Relaxed structures from a DFT study of interstitial O in amorphous In-Ga-Zn oxide (In:Ga:Zn = 1:1:4)

They can include metastable forms and reference structures, such as a clean host or a free molecule. Learned potentials proposed many of the starting structures, and made any amorphous part.

A periodic cell (Ga12In12O85Zn48, charge -2), relaxed in r2SCAN:
157
Lattice="12.4251 0 0 0 12.4251 0 0 0 12.4251" pbc="T T T"
Zn 5.3 1.896 0.137
Zn 4.063 4.512 0.063
Zn 5.875 9.161 0.256
O 4.122 0.327 0.473
Zn 10.845 3.364 0.487
O 10.004 10.19 0.691
O 2.243 10.765 0.673
Zn 7.559 4.189 0.841
Ga 1.263 12.414 0.814
O 1.321 3.618 0.914
O 5.66 3.806 0.945
Ga 10.63 8.484 0.912
O 11.059 5.271 0.995
O 3.022 5.928 1.017
O 11.825 12.265 1.049
In 0.796 5.686 1.089
O 4.252 8.454 1.144
O 0.015 8.403 1.211
O 8.946 0.246 1.425
Zn 7.527 7.177 1.367
O 7.142 9.179 1.646
Zn 8.459 10.62 1.687
O 9.432 7.453 1.802
O 10.704 2.482 2.137
Ga 10.615 0.687 2.182
O 6.081 1.395 2.23
Zn 3.374 9.961 2.219
O 1.582 0.897 2.321
Zn 4.31 0.601 2.397
Ga 1.89 2.728 2.367
O 8.331 4.677 2.634
Zn 10.107 5.807 2.602
In 4.053 6.854 2.651
Zn 5.458 3.21 2.801
O 3.639 2.461 2.931
O 6.214 6.84 2.883
Zn 7.573 0.546 2.997
O 0.622 6.431 3.034
Zn 9.387 3.252 3.378
In 0.647 8.487 3.408
O 2.838 8.5 3.421
O 8.029 11.143 3.435
O 3.782 11.477 3.414
Zn 6.584 8.775 3.473
O 0.756 10.595 3.585
O 10.815 0.279 3.94
O 1.294 3.561 3.881
Zn 1.898 12.085 3.945
Zn 7.145 5.449 4.021
O 11.032 8.91 3.974
O 3.477 5.664 4.233
O 8.193 1.89 4.279
Zn 1.56 5.425 4.405
O 5.89 3.956 4.524
O 9.919 6.154 4.452
In 11.389 10.865 4.655
Zn 3.083 2.42 4.829
Zn 0.064 2.522 4.899
O 10.702 3.257 4.871
O 5.482 9.34 4.938
Ga 9.846 7.902 4.959
O 8.103 8.657 4.954
Zn 4.843 11.663 5.137
O 1.579 1.119 5.169
Zn 9.815 1.409 5.204
Ga 8.053 10.595 5.159
Zn 6.554 2.217 5.341
In 3.446 8.858 5.425
O 4.783 1.296 5.493
Zn 11.015 5.054 5.593
O 6.761 11.826 5.677
O 1.302 8.618 5.822
In 4.664 5.13 5.923
O 6.932 6.02 5.946
O 9.685 10.729 6.033
O 0.446 5.662 6.067
O 3.235 10.846 6.249
O 4.409 7.258 6.344
O 3.169 3.575 6.428
O 12.374 11.571 6.425
In 6.448 8.012 6.531
O 10.509 7.861 6.714
Zn 0.144 7.477 6.848
Zn 1.341 10.287 6.824
O 0.236 2.808 6.937
O 10.211 1.236 7.017
Zn 7.97 4.834 7.036
O 7.317 2.962 7.053
In 0.977 0.883 7.202
Zn 4.141 1.888 7.198
O 9.856 4.907 7.245
Zn 10.716 11.876 7.435
Zn 6.87 11.572 7.512
In 1.492 4.437 7.597
Zn 9.284 9.19 7.636
O 7.342 9.638 7.574
Zn 10.958 3.277 7.771
Zn 8.61 1.858 7.942
O 4.853 4.968 8.084
Zn 3.713 11.359 8.147
O 2.815 0.767 8.19
Zn 4.071 7.234 8.271
O 4.004 9.256 8.52
Zn 6.112 3.6 8.564
O 2.396 6.274 8.591
In 10.439 6.412 8.62
O 12.114 4.852 8.711
O 5.993 7.503 8.721
O 7.987 0.212 8.761
O 1.078 10.333 8.762
O 10.268 10.569 8.821
O 5.135 2.005 8.896
O 12.164 7.711 8.852
O 5.507 11.524 8.87
O 12.344 0.482 9.05
O 8.957 7.793 9.081
O 9.842 2.624 9.273
O 7.477 4.691 9.403
Zn 11.827 9.524 9.396
O 2.149 3.545 9.49
In 5.972 9.511 9.539
Zn 3.549 4.916 9.592
Zn 2.597 9.467 9.727
Zn 6.199 0.618 9.825
Zn 3.383 2.05 9.769
Ga 9.031 11.573 9.807
Zn 1.178 6.943 9.948
Ga 1.035 11.882 10.111
Zn 11.193 1.565 10.162
O 2.836 11.412 10.274
Zn 8.868 3.835 10.426
In 6.532 6.256 10.38
Ga 11.99 4.63 10.517
O 10.238 5.307 10.49
O 7.996 10.303 10.542
Ga 8.657 8.581 10.718
O 4.51 5.915 11.032
O 9.983 0.142 11.078
O 2.104 8.281 11.135
O 12.306 10.581 11.144
O 6.883 8.152 11.222
O 11.955 2.968 11.302
O 0.707 5.754 11.399
O 4.971 10.143 11.372
O 6.753 1.286 11.45
O 1.239 0.729 11.559
Zn 1.605 2.722 11.605
O 3.655 2.807 11.598
O 10.172 7.999 11.577
Ga 3.722 11.355 11.875
Zn 3.513 7.333 12.087
Ga 10.947 11.388 12.144
Zn 9.73 6.125 12.17
Zn 8.421 1.261 12.303
O 8.93 3.154 12.256
O 7.749 5.9 12.296
Zn 1.033 9.363 12.347

A periodic cell (Ga12In12O85Zn48, charge -2), relaxed in HSE06:
157
Lattice="12.4251 0 0 0 12.4251 0 0 0 12.4251" pbc="T T T"
Zn 5.299 1.888 0.132
Zn 4.085 4.51 0.057
Zn 5.855 9.156 0.252
O 4.115 0.325 0.474
Zn 10.83 3.37 0.493
O 9.986 10.202 0.678
O 2.239 10.77 0.675
Zn 7.563 4.205 0.843
Ga 1.252 12.408 0.817
O 1.323 3.607 0.929
O 5.668 3.793 0.947
Ga 10.615 8.503 0.913
O 11.062 5.277 0.997
O 3.03 5.918 1.021
O 11.816 12.262 1.046
In 0.803 5.654 1.09
O 4.235 8.453 1.142
O 12.416 8.456 1.224
O 8.938 0.251 1.425
Zn 7.534 7.193 1.355
O 7.13 9.183 1.632
Zn 8.44 10.629 1.677
O 9.431 7.478 1.816
O 10.691 2.472 2.136
Ga 10.606 0.681 2.177
O 6.077 1.385 2.242
Zn 3.362 9.965 2.229
O 1.571 0.894 2.319
Zn 4.31 0.594 2.393
Ga 1.886 2.717 2.379
O 8.336 4.679 2.645
Zn 10.087 5.824 2.595
In 4.041 6.863 2.644
Zn 5.447 3.192 2.801
O 3.628 2.449 2.937
O 6.198 6.839 2.857
Zn 7.576 0.547 3.009
O 0.662 6.45 3.002
Zn 9.384 3.243 3.385
In 0.647 8.496 3.388
O 2.834 8.502 3.424
O 8.006 11.134 3.429
O 3.782 11.48 3.423
Zn 6.601 8.762 3.466
O 0.765 10.592 3.602
O 10.799 0.253 3.926
O 1.296 3.57 3.877
Zn 1.896 12.096 3.945
Zn 7.111 5.457 4.002
O 11.06 8.914 3.999
O 3.486 5.691 4.235
O 8.194 1.888 4.291
Zn 1.566 5.436 4.395
O 9.955 6.17 4.448
O 5.873 3.965 4.524
In 11.402 10.866 4.656
Zn 3.09 2.417 4.837
Zn 0.082 2.548 4.922
O 10.709 3.257 4.875
O 8.12 8.655 4.941
O 5.485 9.292 4.933
Ga 9.859 7.91 4.962
Ga 8.056 10.584 5.147
Zn 4.838 11.678 5.149
O 1.582 1.124 5.184
Zn 9.833 1.406 5.194
Zn 6.558 2.242 5.352
In 3.451 8.85 5.416
O 4.793 1.306 5.509
Zn 11.017 5.06 5.594
O 6.755 11.79 5.683
O 1.324 8.616 5.838
In 4.653 5.141 5.92
O 6.934 6.033 5.937
O 9.689 10.728 6.01
O 0.459 5.654 6.069
O 3.258 10.824 6.258
O 3.163 3.59 6.425
O 4.403 7.26 6.351
O 12.385 11.575 6.424
In 6.437 8.008 6.522
O 10.515 7.859 6.716
Zn 0.154 7.473 6.843
Zn 1.355 10.289 6.82
O 10.211 1.23 7.011
O 0.244 2.807 6.954
Zn 7.982 4.843 7.012
O 7.334 2.976 7.061
In 0.973 0.884 7.21
Zn 4.127 1.9 7.204
O 9.864 4.922 7.253
Zn 10.705 11.863 7.406
Zn 6.889 11.535 7.516
In 1.493 4.438 7.602
Zn 9.283 9.171 7.64
O 7.349 9.605 7.558
Zn 10.963 3.288 7.776
Zn 8.623 1.85 7.942
O 4.858 4.966 8.062
O 2.81 0.762 8.182
Zn 3.717 11.354 8.156
Zn 4.066 7.246 8.27
Zn 6.117 3.607 8.555
O 2.398 6.271 8.596
In 10.453 6.414 8.625
O 3.999 9.251 8.554
O 12.125 4.857 8.719
O 5.992 7.51 8.728
O 7.993 0.203 8.754
O 1.084 10.346 8.763
O 10.264 10.569 8.809
O 5.136 2.01 8.895
O 12.164 7.713 8.854
O 5.516 11.506 8.864
O 12.357 0.494 9.057
O 8.972 7.777 9.089
O 9.849 2.628 9.271
O 7.455 4.689 9.44
Zn 11.834 9.536 9.382
O 2.161 3.547 9.473
In 5.957 9.504 9.546
Zn 3.558 4.919 9.573
Zn 2.587 9.481 9.747
Zn 6.206 0.619 9.802
Zn 3.385 2.055 9.766
Ga 9.03 11.562 9.801
Zn 1.173 6.932 9.95
Ga 1.033 11.888 10.114
Zn 11.191 1.563 10.168
O 2.83 11.423 10.284
Zn 8.877 3.845 10.421
In 6.524 6.262 10.379
Ga 11.994 4.625 10.52
O 10.25 5.31 10.485
O 7.993 10.287 10.515
Ga 8.645 8.571 10.712
O 4.514 5.911 11.028
O 9.979 0.128 11.068
O 2.092 8.276 11.139
O 12.302 10.589 11.141
O 6.875 8.148 11.219
O 11.952 2.971 11.307
O 0.706 5.745 11.409
O 4.967 10.155 11.372
O 6.742 1.249 11.452
O 1.236 0.725 11.569
Zn 1.605 2.714 11.624
O 3.648 2.808 11.595
O 10.15 8.004 11.591
Ga 3.715 11.357 11.88
Zn 3.497 7.319 12.09
Ga 10.944 11.388 12.141
Zn 9.739 6.126 12.162
Zn 8.409 1.265 12.303
O 8.922 3.154 12.251
O 7.759 5.91 12.296
Zn 1.026 9.368 12.345
